Relaxed structures from a DFT study of gaseous W(CO)5(N2); name: pentacarbonyl(dinitrogen)tungsten

They can include metastable forms and fragments. An ion may have rearranged or come apart. Learned potentials proposed many of the starting structures.

The neutral form of W(CO)5(N2) (5 C, 2 N, 5 O and 1 W atoms, singlet), relaxed in ωB97X-D3(BJ):
13
pbc="F F F"
W 0 -0.007 0.01
C 0.127 1.23 -1.566
O 0.197 1.936 -2.467
C -1.629 -0.92 -0.87
O -2.526 -1.404 -1.384
C -1.258 1.346 0.931
O -1.952 2.116 1.41
C 1.258 -1.324 -0.961
O 1.955 -2.029 -1.529
C 1.633 0.935 0.851
O 2.538 1.476 1.291
N -0.137 -1.341 1.711
N -0.206 -2.015 2.572

The cation of W(CO)5(N2) (5 C, 2 N, 5 O and 1 W atoms, charge +1, doublet), relaxed in ωB97X-D3(BJ):
13
pbc="F F F"
W 0.002 0.005 -0.007
C 0.122 1.28 -1.635
O 0.184 1.975 -2.525
C -1.6 -1.004 -0.929
O -2.448 -1.541 -1.446
C -1.197 1.417 0.996
O -1.824 2.194 1.524
C 1.202 -1.4 -1.017
O 1.834 -2.149 -1.579
C 1.604 1.016 0.912
O 2.455 1.576 1.4
N -0.133 -1.348 1.723
N -0.2 -2.02 2.582

The anion of W(CO)5(N2) (5 C, 2 N, 5 O and 1 W atoms, charge -1, doublet), relaxed in ωB97X-D3(BJ):
13
pbc="F F F"
W 0.526 0.15 -0.298
C -0.298 1.336 -1.603
O -0.792 2.047 -2.386
C -0.874 -1.316 -0.5
O -1.67 -2.153 -0.612
C -0.502 0.911 1.289
O -1.086 1.341 2.194
C 1.701 -0.812 -1.662
O 2.369 -1.36 -2.436
C 2.073 1.414 0.12
O 2.953 2.131 0.358
N -1.715 -2.038 2.926
N -2.685 -1.652 2.61
